Relaxed structures: P312 SrGeTeO6(0001) on P63/mmc BN(0001)

2 cells of SrGeTeO6(0001) on 8 of BN(0001), with [2-1-10] along [11-20]; the film is strained by −1.2% and −1.2% in the plane and +1.4% along its normal. The learned potential PET-MAD placed the film on the substrate, for up to three pairs of terminations. DFT then relaxed up to 6 Å on each side of the interface, with the rest of the substrate held and the rest of the film rigid, and the same atoms of each slab alone.

The interface (48 B, 8 Ge, 48 N, 48 O, 8 Sr and 8 Te atoms), relaxed in r2SCAN+rVV10:
168
Lattice="5.0046 0 0 0 8.6682 0 0 0 53.76" pbc="T T F"
N 1.268 0.723 6.811
N 3.77 0.723 6.811
B 0.017 1.445 6.812
B 2.519 1.445 6.812
N 0.017 2.89 6.811
N 2.519 2.89 6.811
B 1.268 3.612 6.812
B 3.77 3.612 6.812
N 1.268 5.057 6.811
N 3.77 5.057 6.811
B 0.017 5.779 6.812
B 2.519 5.779 6.812
N 0.017 7.224 6.811
N 2.519 7.224 6.811
B 1.268 7.946 6.812
B 3.77 7.946 6.812
B 1.242 0.713 10.135
B 3.744 0.713 10.135
N 2.493 1.436 10.135
N 4.995 1.436 10.135
B 2.493 2.88 10.135
B 4.995 2.88 10.135
N 1.241 3.603 10.135
N 3.744 3.603 10.135
B 1.242 5.047 10.135
B 3.744 5.047 10.135
N 2.493 5.77 10.135
N 4.995 5.77 10.135
B 2.493 7.214 10.135
B 4.995 7.214 10.135
N 1.241 7.937 10.135
N 3.744 7.937 10.135
N 1.251 0.722 13.503
N 3.753 0.722 13.503
B 0 1.445 13.503
B 2.502 1.445 13.503
N 0 2.889 13.503
N 2.502 2.889 13.503
B 1.251 3.612 13.503
B 3.753 3.612 13.503
N 1.251 5.056 13.503
N 3.753 5.056 13.503
B 0 5.779 13.503
B 2.502 5.779 13.503
N 0 7.223 13.503
N 2.502 7.223 13.503
B 1.251 7.946 13.503
B 3.753 7.946 13.503
B 1.251 0.722 16.739
B 3.753 0.722 16.739
N 0 1.445 16.739
N 2.502 1.445 16.739
B 0 2.889 16.739
B 2.502 2.889 16.739
N 1.251 3.612 16.739
N 3.753 3.612 16.739
B 1.251 5.056 16.739
B 3.753 5.056 16.739
N 0 5.779 16.739
N 2.502 5.779 16.739
B 0 7.223 16.739
B 2.502 7.223 16.739
N 1.251 7.946 16.739
N 3.753 7.946 16.739
N 1.249 0.717 20.061
N 3.751 0.717 20.061
B 2.5 1.441 20.062
B 5.002 1.44 20.061
N 2.5 2.884 20.066
N 5.002 2.884 20.068
B 1.248 3.606 20.07
B 3.751 3.607 20.07
N 1.249 5.051 20.069
N 3.751 5.051 20.069
B 2.5 5.772 20.067
B 5.002 5.772 20.067
N 2.5 7.218 20.061
N 5.002 7.218 20.063
B 1.249 7.94 20.058
B 3.751 7.94 20.058
B 1.245 0.721 23.288
B 3.734 0.721 23.285
N 2.49 1.44 23.312
B 4.992 7.197 23.304
N 1.237 7.938 23.323
N 3.743 7.938 23.322
N 4.992 1.434 23.357
B 2.489 2.891 23.421
B 4.992 2.894 23.43
N 1.238 3.604 23.439
N 3.74 3.603 23.438
B 3.739 5.045 23.449
N 2.49 5.772 23.415
N 4.992 5.77 23.397
B 2.49 7.202 23.362
B 1.24 5.046 23.451
Sr 4.976 8.599 25.957
O 1.447 2.587 27.099
O 4.298 4.243 27.131
O 1.44 6.03 27.059
O 3.92 6.955 27.126
O 1.948 8.614 27.095
O 4 1.61 27.159
Te 2.429 1.432 28.247
Ge 4.951 2.87 28.186
Te 4.928 5.688 28.169
Ge 2.408 7.139 28.226
O 0.841 1.587 29.302
O 3.411 2.666 29.314
O 0.58 4.267 29.285
O 3.357 5.917 29.282
O 0.852 7.001 29.266
O 3.025 8.595 29.293
Sr 2.437 4.29 30.949
Sr 4.923 8.608 30.948
O 4.018 1.605 32.601
O 1.477 2.656 32.611
O 4.276 4.256 32.63
O 1.515 5.94 32.601
O 3.98 6.99 32.611
O 1.774 8.591 32.63
Te 2.436 1.391 33.687
Ge 4.936 2.835 33.686
Te 4.938 5.725 33.687
Ge 2.434 7.169 33.686
O 0.832 1.551 34.742
O 3.334 5.885 34.742
O 3.413 2.653 34.771
O 0.548 4.262 34.763
O 0.911 6.987 34.771
O 3.05 8.596 34.763
Sr 2.433 4.278 36.421
Sr 4.935 8.612 36.421
O 4.018 1.605 38.072
O 1.477 2.656 38.081
O 4.276 4.256 38.1
O 1.515 5.94 38.072
O 3.98 6.99 38.081
O 1.774 8.591 38.1
Te 2.436 1.391 39.157
Ge 4.936 2.835 39.156
Te 4.938 5.725 39.157
Ge 2.434 7.169 39.156
O 0.832 1.551 40.213
O 3.413 2.653 40.242
O 0.548 4.262 40.234
O 3.334 5.885 40.213
O 0.911 6.987 40.242
O 3.05 8.596 40.234
Sr 2.444 4.268 41.89
Sr 4.927 8.618 41.891
O 1.523 5.911 43.532
O 3.946 6.992 43.529
O 1.772 8.586 43.547
O 4.012 1.573 43.565
O 1.501 2.663 43.562
O 4.339 4.246 43.555
Ge 4.955 2.798 44.617
Te 4.937 5.755 44.595
Te 2.429 1.348 44.668
Ge 2.409 7.193 44.652
O 3.423 2.656 45.71
O 3.341 5.893 45.681
O 0.907 6.924 45.739
O 3.072 8.562 45.7
O 0.903 1.688 45.778
O 0.453 4.27 45.758
Sr 2.394 4.253 46.96

The strained slab of P312 SrGeTeO6(0001) alone (8 Ge, 48 O, 8 Sr and 8 Te atoms), relaxed in r2SCAN+rVV10:
72
Lattice="5.0046 0 0 0 8.6682 0 0 0 34.56" pbc="T T F"
Sr 4.965 8.591 6.755
O 1.441 6.028 7.927
O 1.907 8.616 7.943
O 4.013 1.575 8.02
O 1.452 2.596 7.967
O 4.292 4.241 8.008
O 3.932 6.984 7.989
Te 4.927 5.69 9.036
Te 2.425 1.429 9.102
Ge 4.953 2.867 9.054
Ge 2.401 7.139 9.085
O 3.352 5.92 10.138
O 0.851 6.999 10.134
O 3.016 8.591 10.142
O 0.845 1.589 10.168
O 3.415 2.655 10.171
O 0.576 4.269 10.155
Sr 2.438 4.287 11.812
Sr 4.917 8.608 11.81
O 4.014 1.604 13.46
O 1.474 2.654 13.47
O 4.272 4.255 13.489
O 1.512 5.938 13.46
O 3.976 6.988 13.47
O 1.77 8.589 13.489
Te 2.432 1.389 14.546
Ge 4.933 2.833 14.545
Te 4.934 5.723 14.546
Ge 2.431 7.167 14.545
O 0.829 1.549 15.601
O 3.41 2.651 15.63
O 0.544 4.26 15.622
O 3.331 5.883 15.601
O 0.908 6.985 15.63
O 3.047 8.594 15.622
Sr 2.429 4.276 17.28
Sr 4.932 8.61 17.28
O 4.014 1.604 18.931
O 1.474 2.654 18.94
O 1.512 5.938 18.931
O 3.976 6.988 18.94
O 4.272 4.255 18.959
O 1.77 8.589 18.959
Te 2.432 1.389 20.016
Ge 4.933 2.833 20.016
Te 4.934 5.723 20.016
Ge 2.431 7.167 20.016
O 0.829 1.549 21.072
O 3.41 2.651 21.101
O 0.544 4.26 21.093
O 3.331 5.883 21.072
O 0.908 6.985 21.101
O 3.047 8.594 21.093
Sr 2.44 4.267 22.749
Sr 4.924 8.616 22.75
O 4.008 1.571 24.424
O 1.498 2.662 24.422
O 4.336 4.244 24.415
O 1.519 5.91 24.391
O 3.942 6.99 24.388
O 1.768 8.585 24.406
Te 2.425 1.347 25.527
Ge 4.952 2.796 25.476
Te 4.933 5.753 25.454
Ge 2.405 7.191 25.511
O 3.337 5.891 26.54
O 0.899 1.687 26.637
O 3.419 2.655 26.569
O 0.449 4.269 26.617
O 0.903 6.922 26.598
O 3.068 8.56 26.559
Sr 2.39 4.251 27.82
